Relaxed structures: amorphous Zr67Y33

A learned potential made each cell by melting and quenching, and DFT then relaxed it at 0 K.

A cell of the glass, with its volume free (Y32Zr65), relaxed in r2SCAN:
97
Lattice="13.6587 0 0 0 13.6587 0 0 0 13.6587" pbc="T T T"
Zr 10.803 4.816 0.157
Zr 11.087 8.895 0.6
Y 0.274 10.417 0.606
Y 1.893 7.479 0.78
Zr 5.604 1.185 0.977
Zr 4.758 4.624 1.048
Zr 2.894 2.16 1.064
Y 5.594 7.799 1.202
Zr 3.359 12.742 1.173
Y 10.689 1.2 1.291
Y 0.368 0.206 1.359
Y 8.014 3.341 1.409
Zr 13.229 3.326 1.384
Zr 8.201 9.984 1.383
Zr 8.849 6.738 1.754
Y 11.109 11.667 2.052
Zr 7.675 13.136 2.059
Y 12.551 6.496 2.174
Zr 5.391 10.901 2.358
Zr 2.143 4.442 2.66
Zr 2.443 10.266 2.865
Zr 10.743 4.063 3.126
Zr 6.387 5.391 3.368
Y 3.622 7.036 3.737
Zr 13.225 9.226 3.71
Y 4.718 2.716 3.838
Zr 10.123 9.182 3.847
Zr 7.256 8.14 3.939
Zr 0.2 12.358 3.936
Zr 12.539 1.657 4.17
Y 9.764 0.091 4.437
Zr 1.618 1.829 4.404
Y 3.589 12.924 4.425
Zr 8.254 2.921 4.675
Zr 0.094 4.748 4.683
Y 7.604 11.089 4.664
Zr 8.942 6.005 4.785
Zr 6.662 0.407 5.004
Zr 11.621 6.829 5.332
Y 4.684 9.564 5.689
Zr 1.389 10.538 5.774
Y 11.7 11.389 5.87
Y 1.298 7.57 6.005
Zr 11.243 3.571 6.105
Y 2.98 4.669 6.366
Y 6.135 6.318 6.522
Zr 8.968 8.437 6.687
Zr 6.141 2.902 6.826
Zr 0.977 13.315 6.828
Zr 3.375 1.636 7.031
Zr 11.667 0.583 7.185
Zr 12.112 8.924 7.155
Zr 0.292 2.61 7.313
Zr 8.546 1.33 7.432
Zr 8.826 4.507 7.373
Y 8.883 11.796 7.492
Y 5.183 12.375 7.469
Zr 13.385 5.503 7.594
Y 3.819 8.031 8.592
Zr 6.775 9.571 8.604
Zr 2.186 10.878 8.563
Y 10.842 6.539 8.931
Zr 10.893 2.919 9.034
Zr 4.786 4.315 8.977
Zr 12.781 11.675 8.994
Zr 0.291 8.299 9.146
Zr 2.83 0.004 9.522
Y 5.917 0.97 9.643
Y 10.001 9.677 9.725
Zr 13.313 0.84 9.821
Zr 2.276 2.939 9.85
Zr 7.713 3.312 9.777
Y 7.418 6.559 9.785
Zr 1.912 5.88 9.898
Zr 10.17 13.556 9.9
Zr 7.364 11.793 10.279
Zr 13.212 3.969 10.367
Zr 4.386 11.064 10.52
Zr 9.721 4.673 11.309
Zr 2.031 8.776 11.346
Zr 12.664 9.933 11.47
Zr 1.429 11.979 11.586
Y 4.412 6.618 11.695
Y 4.992 3.223 11.968
Y 12.781 6.86 12.032
Y 6.641 9.177 12.011
Zr 11.479 2.2 12.095
Zr 3.886 0.221 12.237
Zr 12.324 12.909 12.219
Y 8.152 1.276 12.348
Zr 0.916 1.435 12.273
Zr 9.482 7.467 12.417
Y 9.55 11.533 12.617
Y 1.663 4.512 12.873
Zr 7.183 5.575 12.88
Zr 6.227 12.156 13.226
Zr 3.607 10.21 13.45

A cell of the glass, with its volume free (Y34Zr69), relaxed in r2SCAN:
103
Lattice="13.9686 0 0 0 13.9686 0 0 0 13.9686" pbc="T T T"
Y 10.279 8.835 0.142
Zr 13.089 11.184 0.234
Zr 11.036 5.655 0.311
Y 12.228 2.527 0.417
Zr 5.54 6.215 0.645
Zr 6.752 9.286 0.938
Zr 9.21 11.627 0.935
Zr 1.301 1.147 1.008
Zr 3.814 8.718 1.019
Zr 4.51 0.152 1.074
Zr 11.432 13.697 1.567
Y 3.58 3.338 1.659
Zr 8.313 0.57 1.788
Y 0.145 4.92 1.947
Zr 9.665 3.297 2.033
Zr 6.71 3.91 2.072
Zr 8.803 6.277 2.07
Zr 3.506 11.651 2.3
Y 0.934 9.462 2.546
Zr 0.199 12.76 2.546
Zr 6.623 11.95 2.614
Zr 11.874 7.607 2.694
Zr 11.714 10.618 2.674
Y 3.136 6.487 2.935
Zr 8.738 9.555 3.193
Zr 6.472 7.103 3.558
Zr 2.595 0.454 3.705
Zr 9.799 12.581 3.698
Y 13.226 1.807 3.879
Zr 4.748 9.634 3.891
Y 6.1 1.331 4.011
Y 11.416 4.951 3.993
Zr 7.908 4.441 4.68
Zr 4.991 4.543 4.685
Y 9.868 1.636 4.983
Y 1.987 3.548 4.981
Y 0.433 6.633 5.021
Zr 9.51 7.41 5.056
Y 1.86 11.329 5.228
Zr 4.638 12.525 5.167
Zr 7.531 12.556 5.447
Y 12.516 12.722 5.428
Y 12.618 9.431 5.452
Zr 7.068 9.44 5.889
Zr 9.75 10.509 5.992
Y 3.769 7.466 6.163
Zr 1.226 0.495 6.396
Zr 4.053 1.44 6.472
Zr 12.988 4.012 6.626
Zr 6.771 6.504 6.675
Zr 9.941 4.49 6.757
Zr 11.945 6.873 7.159
Y 7.31 2.421 7.413
Zr 4.675 10.261 7.565
Y 9.824 13.391 7.614
Zr 12.549 1.319 7.712
Y 1.266 9.243 7.679
Zr 6.139 13.183 7.858
Y 4.539 4.531 8.041
Zr 9.147 7.977 7.954
Zr 1.531 2.905 8.09
Zr 3.296 12.759 8.239
Zr 0.716 5.953 8.264
Y 13.915 12.328 8.404
Y 11.432 10.295 8.724
Zr 8.169 10.708 8.662
Zr 10.119 2.435 9.122
Zr 11.942 4.919 9.267
Zr 6.447 8.174 9.328
Y 8.224 5.185 9.598
Y 4.725 1.579 9.72
Y 3.22 7.304 9.715
Zr 11.624 0.089 10.264
Zr 5.74 11.152 10.253
Y 13.81 8.295 10.432
Zr 2.975 10.557 10.41
Y 1.49 0.474 10.473
Y 8.064 13.285 10.526
Zr 13.223 2.569 10.554
Zr 2.003 4.071 10.584
Zr 7.646 2.427 10.913
Y 10.513 7.439 11.009
Zr 0.191 11.351 11.4
Zr 10.841 3.959 11.727
Y 5.43 4.739 11.677
Zr 7.917 9.757 11.736
Zr 13.445 5.463 11.813
Y 10.811 11.524 11.889
Zr 4.181 13.311 11.917
Zr 5.096 8.323 12.26
Zr 3.487 2.042 12.694
Zr 2.015 9.351 12.796
Y 9.749 0.953 12.909
Zr 13.269 13.898 12.857
Zr 7.862 7.055 12.999
Zr 0.913 3.356 13.173
Y 2.525 6.128 13.163
Zr 8.39 4.154 13.329
Zr 4.803 11.024 13.262
Zr 6.967 12.904 13.498
Zr 6.435 1.917 13.571
Zr 1.892 12.299 13.772
Y 13.481 7.881 13.93

A cell of the glass, with its volume free (Y32Zr65), relaxed in r2SCAN:
97
Lattice="13.6499 0 0 0 13.6499 0 0 0 13.6499" pbc="T T T"
Zr 3.417 12.465 0.31
Y 5.616 7.113 0.426
Y 9.849 3.708 0.634
Zr 7.721 11.946 0.689
Zr 12.306 5.797 0.785
Zr 5.189 10.02 0.885
Y 5.479 3.278 1.042
Y 10.761 0.081 1.095
Y 10.655 10.361 1.12
Zr 2.026 4.944 1.397
Y 2.558 1.627 1.654
Y 0.134 12.294 1.711
Zr 13.391 8.57 1.902
Zr 5.683 0.095 1.974
Zr 2.764 8.006 2.133
Zr 8.122 1.519 2.183
Y 12.995 2.601 2.161
Zr 7.907 9.124 2.33
Y 7.638 5.406 2.51
Zr 10.597 7.3 2.74
Zr 2.648 10.932 2.879
Zr 4.218 5.513 3.039
Zr 8.733 12.282 3.35
Zr 5.708 11.27 3.489
Zr 10.639 4.544 3.628
Y 0.007 5.896 3.71
Zr 5.395 8.206 3.773
Zr 5.419 2.435 4.137
Zr 10.701 1.066 4.318
Zr 10.366 9.599 4.431
Zr 11.516 12.046 4.392
Zr 3.718 13.477 4.379
Y 0.518 0.19 4.519
Y 2.289 3.303 4.569
Zr 8.404 2.919 4.673
Zr 8.388 7.372 4.842
Y 0.124 9.81 5.027
Zr 6.84 0.174 5.077
Y 2.684 7.12 5.423
Y 5.963 5.209 5.623
Zr 7.29 10.167 5.63
Y 3.739 10.085 5.782
Zr 11.533 7.062 5.896
Y 12.214 3.426 5.958
Zr 9.214 12.651 6.602
Zr 9.054 5.028 6.663
Zr 4.13 1.375 6.846
Zr 12.266 13.417 6.981
Zr 5.336 12.345 7.132
Zr 7.061 2.583 7.205
Zr 11.243 10.355 7.21
Zr 1.025 1.825 7.285
Zr 5.946 8.065 7.301
Y 1.909 12.355 7.39
Y 0.408 5.519 7.494
Zr 10.092 1.859 7.617
Y 3.52 4.252 7.575
Zr 9.07 8.154 7.55
Zr 1.14 8.683 7.837
Zr 11.028 5.127 8.757
Zr 6.756 5.432 8.853
Y 7.55 10.812 8.93
Zr 11.966 7.942 8.966
Zr 7.376 0.379 9.144
Zr 3.864 10.219 9.076
Zr 12.749 2.968 9.334
Y 3.507 6.932 9.303
Zr 13.213 10.907 9.284
Zr 10.386 13.003 9.444
Zr 4.096 0.07 9.57
Zr 8.666 3.153 9.775
Zr 13.569 0.192 9.852
Zr 5.583 2.808 10.019
Y 2.126 2.599 10.091
Zr 9.178 6.967 10.313
Zr 10.239 9.926 10.255
Zr 0.262 5.788 10.56
Y 6.358 8.085 10.626
Zr 1.269 8.799 10.67
Zr 2.143 11.851 11.078
Y 10.981 1.643 11.716
Zr 10.98 5.114 11.708
Y 5.765 11.828 11.681
Zr 9.215 12.124 11.928
Zr 3.727 9.198 11.995
Y 3.727 4.877 12.09
Y 7.385 4.815 12.153
Y 12.498 11.819 12.164
Zr 3.923 1.364 12.362
Y 12.123 8.278 12.362
Y 7.415 1.243 12.485
Y 0.269 3.494 12.7
Zr 0.932 0.454 12.795
Zr 8.073 9.491 12.851
Zr 1.354 7.085 13.177
Zr 9.422 6.924 13.523
Zr 1.467 10.07 13.614

A cell of the glass, with its volume free (Y34Zr69), relaxed in r2SCAN:
103
Lattice="13.9398 0 0 0 13.9398 0 0 0 13.9398" pbc="T T T"
Zr 1.847 3.948 0.114
Zr 6.32 13.412 0.064
Zr 4.132 1.471 0.224
Zr 11.61 12.107 0.381
Zr 7.558 5.261 0.52
Y 0.753 1.075 0.582
Y 0.207 9.613 0.651
Zr 8.743 10.795 0.654
Zr 4.94 4.244 0.831
Zr 12.655 4.11 0.894
Y 3.063 12.224 0.941
Zr 9.797 3.217 1.231
Zr 10.234 6.474 1.257
Zr 9.068 13.853 1.369
Y 3.54 9.067 2.034
Zr 6.606 1.925 2.211
Y 7.003 8.09 2.185
Zr 2.636 6.015 2.322
Zr 13.428 6.678 2.297
Zr 6.222 11.331 2.318
Y 11.445 9.393 2.515
Y 13.933 12.184 2.545
Zr 12.075 1.363 2.642
Zr 3.398 3.074 2.972
Zr 0.394 3.723 3.056
Zr 8.071 4.557 3.495
Y 4.309 13.778 3.488
Zr 11.221 4.316 3.656
Zr 5.203 5.51 3.721
Zr 10.839 12.649 3.662
Zr 8.723 10.532 4.03
Y 1.143 0.886 4.128
Zr 9.265 1.756 4.137
Zr 7.456 13.432 4.054
Zr 0.591 9.15 4.199
Y 9.559 7.262 4.493
Zr 2.684 10.982 4.487
Zr 1.964 5.153 5.024
Zr 3.378 7.796 5.083
Y 6.149 2.333 5.415
Y 12.945 6.662 5.412
Y 5.748 11.108 5.37
Zr 11.449 10.138 5.455
Zr 11.636 0.889 5.678
Y 6.51 7.847 5.782
Y 13.79 12.328 5.795
Zr 2.973 2.314 6.075
Zr 13.57 3.307 6.11
Zr 9.101 12.487 6.346
Zr 10.449 3.605 6.458
Zr 3.198 13.048 6.482
Zr 4.535 5.128 6.587
Zr 7.756 4.976 6.68
Zr 1.512 10.246 7.145
Zr 9.45 9.489 7.224
Zr 10.438 6.492 7.388
Zr 8.896 1.417 7.453
Zr 4.29 9.332 7.59
Zr 6.231 13.739 7.627
Y 1.547 7.019 7.705
Zr 0.938 0.835 7.755
Y 12.618 9.052 8.195
Y 11.545 12.274 8.234
Zr 6.996 10.681 8.28
Zr 12 1.741 8.461
Y 1.967 3.75 8.597
Zr 3.776 1.072 8.806
Y 6.296 3.139 8.796
Y 12.793 5.074 8.856
Y 7.746 7.363 9.039
Zr 9.51 4.581 9.299
Zr 4.112 11.946 9.252
Y 4.655 6.43 9.41
Zr 8.708 13.163 9.458
Y 0.799 12.141 9.702
Zr 2.599 9.117 9.818
Y 9.201 10.127 10.475
Y 10.926 7.291 10.57
Zr 5.388 9.375 10.636
Zr 6.083 0.676 10.824
Y 9.524 1.986 10.945
Zr 12.269 0.015 11.094
Y 1.488 5.86 11.12
Y 1.52 1.303 11.202
Zr 11.917 11.239 11.264
Zr 6.65 11.796 11.305
Zr 7.052 4.897 11.449
Y 0.002 8.869 11.376
Y 4.18 3.391 11.611
Y 12.798 3.444 11.709
Zr 3.814 13.002 12.06
Zr 9.299 12.939 12.417
Zr 2.929 10.005 12.51
Zr 9.828 4.879 12.566
Y 8.073 7.819 12.651
Zr 0.562 12.215 12.777
Y 4.62 6.977 13.011
Zr 12.637 6.561 13.212
Zr 11.066 9.176 13.239
Zr 7.356 2.358 13.343
Zr 11.441 1.152 13.615
Zr 5.715 10.343 13.747
Zr 1.499 6.957 13.901

A cell of the glass, with its volume free (Y32Zr65), relaxed in r2SCAN:
97
Lattice="13.6725 0 0 0 13.6725 0 0 0 13.6725" pbc="T T T"
Zr 12.97 4.071 0.025
Zr 3.842 11.796 0.148
Zr 1.002 1.512 0.291
Y 10.293 7.702 0.683
Zr 7.176 4.996 0.779
Zr 5.276 9.339 1.048
Y 8.402 10.585 1.025
Zr 8.822 0.248 1.257
Zr 2.302 8.697 1.314
Y 0.929 11.962 1.277
Zr 4.402 6.25 1.438
Zr 3.31 3.45 1.47
Zr 11.739 1.576 1.567
Zr 9.192 3.451 1.688
Zr 11.537 12.128 1.673
Zr 6.207 2.197 1.952
Zr 13.021 8.771 2.234
Zr 1.137 6.118 2.328
Zr 11.984 5.382 2.47
Zr 7.265 7.708 2.596
Zr 6.238 12.692 2.618
Zr 0.402 3.186 2.837
Y 3.025 0.552 3.016
Zr 9.569 6.252 3.472
Zr 3.128 10.832 3.495
Zr 4.385 7.968 3.715
Y 10.048 9.859 3.849
Zr 10.373 13.513 3.926
Zr 13.355 0.359 3.994
Zr 7.978 1.54 3.965
Y 6.823 4.732 4.021
Zr 6.107 10.065 4.147
Zr 13.449 10.831 4.196
Y 10.864 3.043 4.378
Y 3.281 4.831 4.423
Zr 1.619 8.253 4.535
Y 12.253 7.723 5.079
Zr 4.802 12.572 5.296
Y 5.125 2.015 5.409
Y 8.018 12.041 5.518
Y 13.593 4.779 5.558
Zr 1.808 2.109 5.771
Y 7.898 7.816 5.861
Zr 1.739 12.609 5.944
Zr 3.786 9.914 6.28
Zr 10.263 5.583 6.409
Y 11.984 12.273 6.549
Y 4.996 6.81 6.85
Y 9.16 1.266 6.88
Y 12.542 1.835 7.05
Zr 3.661 3.935 7.415
Y 7.245 4.111 7.428
Zr 1.87 6.497 7.391
Y 0.558 9.625 7.407
Y 10.434 9.222 7.533
Y 6.106 0.1 8.07
Zr 12.554 6.518 8.175
Y 6.588 10.344 8.168
Zr 9.494 12.076 8.547
Zr 2.986 1.21 8.551
Zr 0.934 3.761 8.591
Y 2.98 11.689 8.939
Zr 0.43 13.664 9.002
Y 8.96 6.644 9.128
Y 10.962 3.864 9.176
Zr 3.423 8.6 9.194
Zr 8.339 2.276 9.785
Zr 11.091 0.388 9.861
Zr 5.301 2.641 9.928
Zr 3.493 5.485 9.946
Zr 5.949 7.69 9.889
Y 12.508 11.068 10.059
Zr 0.984 7.687 10.215
Zr 6.962 4.808 10.714
Zr 7.928 13.198 10.785
Zr 13.344 5.248 10.943
Y 8.596 9.803 10.876
Y 11.503 7.962 10.965
Zr 4.854 13.484 11.043
Zr 13.295 2.19 11.071
Zr 2.534 2.749 11.379
Zr 5.338 10.404 11.436
Zr 1.885 13.419 11.788
Y 1.671 10.245 11.928
Zr 3.769 7.739 12.207
Y 9.912 5.028 12.347
Y 10.218 1.785 12.373
Zr 10.111 12.126 12.352
Zr 6.956 2.215 12.58
Zr 4.831 4.554 12.619
Zr 12.654 13.238 12.59
Y 7.093 7.425 12.75
Zr 2.039 5.271 13.035
Zr 13.596 7.311 13.312
Zr 12.259 10.166 13.291
Zr 6.547 12.721 13.334
Zr 4.138 1.165 13.562

A cell of the glass, with its volume free (Y34Zr69), relaxed in r2SCAN:
103
Lattice="13.9197 0 0 0 13.9197 0 0 0 13.9197" pbc="T T T"
Zr 11.028 6.999 0.023
Zr 0.458 11.816 0.047
Y 3.559 2.97 0.312
Y 6.09 5.09 0.296
Zr 2.599 0.107 0.363
Zr 13.276 8.966 0.432
Y 9.152 9.918 0.63
Y 13.595 0.914 1.148
Y 5.381 8.337 1.053
Zr 8.498 6.86 1.348
Y 11.598 12.049 1.264
Zr 2.826 6.046 1.547
Zr 0.596 3.861 1.742
Y 8.538 13.355 1.741
Zr 5.203 0.408 1.927
Zr 8.61 3.555 1.965
Zr 6.1 11.217 1.971
Y 2.421 9.423 2.205
Y 11.39 4.942 2.468
Zr 10.993 1.649 2.613
Zr 0.117 6.946 2.709
Zr 11.022 8.313 2.767
Zr 1.606 12.566 2.771
Zr 2.402 1.516 3.296
Y 5.043 3.515 3.272
Y 13.462 10.176 3.644
Y 5.826 6.496 3.678
Zr 8.006 8.913 3.794
Zr 10.021 11.033 3.799
Zr 12.602 13.433 4.013
Y 7.525 1.335 4.172
Zr 1.881 4.513 4.328
Zr 8.838 5.77 4.322
Zr 13.539 2.322 4.407
Zr 4.94 9.522 4.44
Zr 2.706 7.287 4.502
Zr 7.156 11.898 4.562
Y 4.176 12.862 4.676
Zr 10.25 2.926 5.055
Zr 9.806 13.587 5.235
Y 12.769 5.429 5.36
Zr 2.304 10.268 5.389
Zr 1.149 13.562 5.723
Zr 4.992 1.747 5.855
Y 10.918 8.17 5.98
Zr 7.191 3.937 6.084
Zr 0.321 8.229 6.287
Zr 4.344 4.805 6.361
Zr 2.097 2.389 6.46
Y 12.405 11.596 6.535
Y 6.961 7.298 6.703
Zr 12.129 0.97 6.86
Y 8.672 10.449 6.886
Zr 6.967 13.493 6.999
Zr 3.631 8.011 7.179
Zr 8.906 1.709 7.278
Zr 1.677 5.587 7.431
Y 5.166 10.855 7.587
Zr 13.491 3.456 7.831
Y 10.316 4.536 7.78
Zr 3.575 13.856 8.089
Y 1.561 11.053 8.236
Zr 12.775 6.875 8.458
Zr 0.669 0.675 8.716
Y 5.82 2.348 8.678
Zr 12.015 9.745 8.991
Y 9.953 13.09 8.986
Zr 9.958 7.524 9.225
Zr 4.39 6.094 9.252
Y 2.633 3.128 9.458
Y 7.59 5.153 9.741
Zr 1.609 7.573 9.687
Zr 6.823 8.373 9.655
Zr 12.879 12.39 9.835
Zr 9.003 10.263 10.091
Y 6.588 12.819 10.143
Y 11.902 2.019 10.206
Zr 3.986 9.188 10.269
Zr 0.132 5.086 10.401
Zr 3.432 12.004 10.625
Y 8.538 1.902 10.763
Zr 10.935 5.115 10.985
Y 0.538 10.139 11.338
Zr 12.313 7.701 11.435
Zr 5.329 3.67 11.487
Zr 4.018 0.903 11.56
Zr 1.215 13.575 11.574
Zr 5.589 7.008 11.857
Zr 2.907 5.28 11.959
Zr 8.75 7.553 12.054
Zr 11.335 10.432 12.067
Y 0.777 2.639 12.281
Y 6.557 10.194 12.314
Zr 9.205 12.633 12.311
Zr 12.21 13.648 12.424
Y 2.462 8.142 12.938
Zr 8.885 4.462 12.979
Zr 6.234 13.158 13.335
Zr 0.157 5.877 13.465
Zr 11.908 3.608 13.564
Y 3.668 11.247 13.642
Zr 10.019 1.443 13.662
Zr 6.984 2.04 13.743
